Relaxed surfaces of SrIn2I8 (I422)

Miller indices refer to the conventional cell with roughly a = 8.8 Å, c = 15.2 Å. A slab's termination, or an adsorbate's site, needn't be the most stable one. Unless it was free, the lattice is the bulk crystal's, which may come from another functional.

A (001) slab (16 I, 4 In and 2 Sr atoms), relaxed in r2SCAN+rVV10:
22
Lattice="8.3896 0 0 0 8.3896 0 0 0 26.7302" pbc="T T F"
I 5.782 1.364 7.7
I 1.364 2.607 7.7
I 7.026 5.782 7.7
I 2.607 7.026 7.7
Sr 0 0 9.487
In 4.195 0 9.487
In 0 4.195 9.487
I 2.607 1.364 11.275
I 7.026 2.607 11.275
I 1.364 5.782 11.275
I 5.782 7.026 11.275
I 2.831 1.587 15.456
I 6.802 2.831 15.456
I 1.587 5.558 15.456
I 5.558 6.802 15.456
In 4.195 0 17.243
In 0 4.195 17.243
Sr 4.195 4.195 17.243
I 5.558 1.587 19.03
I 1.587 2.831 19.03
I 6.802 5.558 19.03
I 2.831 6.802 19.03

A (105) slab (32 I, 8 In and 4 Sr atoms), relaxed in r2SCAN+rVV10 with the first 22 atoms held:
44
Lattice="8.3896 0 0 -4.1948 22.3619 0 0 0 29.96" pbc="T T F"
I 2.831 16.807 11.987
I 1.364 3.554 12.43
In 0 19.873 12.759
Sr 4.195 19.873 12.759
I 5.558 13.829 13.088
I 7.026 0.576 13.531
I 1.587 12.663 13.519
I -1.587 21.771 13.962
In 4.195 15.938 14.214
I -1.587 10.105 14.465
I 2.831 8.938 14.897
I 1.587 19.213 14.908
I -2.831 18.047 15.34
In 0 12.004 15.669
Sr 4.195 12.004 15.669
I 5.558 5.961 15.998
I 1.587 4.794 16.429
I 2.831 15.069 16.441
I -1.587 13.903 16.872
In 4.195 8.069 17.123
I 6.802 2.236 17.375
I 1.587 11.345 17.818
I 2.416 4.368 8.445
I 5.941 7.144 8.386
I 6.775 2.604 9.312
In 3.902 6.114 9.957
I -2.872 21.846 10.061
Sr -0.277 5.432 10.315
I 1.597 20.55 10.595
I 1.943 7.909 10.728
In -0.064 1.45 11.321
I -1.622 18.045 11.48
I 5.287 5.386 12.193
I 3.025 1.053 17.534
I 5.556 10.194 18.225
Sr 4.186 3.98 18.646
In -0.005 4.102 18.585
I 2.049 20.628 18.922
I 2.829 7.187 19.327
I 6.759 5.967 19.796
In 0.047 22.218 19.783
I 1.57 3.331 20.664
I 5.319 2.045 21.159
I -1.938 21.095 21.182

A (103) slab (24 I, 6 In and 3 Sr atoms), relaxed in r2SCAN+rVV10 with the first 18 atoms held:
33
Lattice="8.3896 0 0 -4.1948 14.7822 0 0 0 30.9954" pbc="T T F"
I 5.782 1.219 12.102
I 1.364 6.856 12.827
I -1.587 13.679 13.532
I 2.831 12.62 14.185
Sr 0 0.996 14.339
In 4.195 0.996 14.339
I 7.026 4.153 14.492
I 2.607 3.094 15.145
I 5.558 9.918 15.851
I 1.587 8.859 16.503
In 4.195 12.207 16.539
I 5.782 0.773 16.576
I -2.831 14.496 17.228
I -1.587 6.537 17.934
I 2.831 5.478 18.587
In 0 8.636 18.74
Sr 4.195 8.636 18.74
I 2.831 11.793 18.894
I -2.455 9.535 8.15
I 2.419 6.822 8.764
In 3.903 8.829 9.908
I 6.787 5.278 9.957
I 1.946 10.752 10.287
Sr -0.281 8.248 10.382
I 1.329 2.376 11.307
In -0.048 4.559 12.166
I 5.29 8.58 12.242
I -1.593 10.77 19.466
I 6.142 3.096 20.333
I 1.572 8.458 20.948
In 4.227 4.89 20.965
I 5.371 7.361 21.631
I 2.396 4.209 22.786
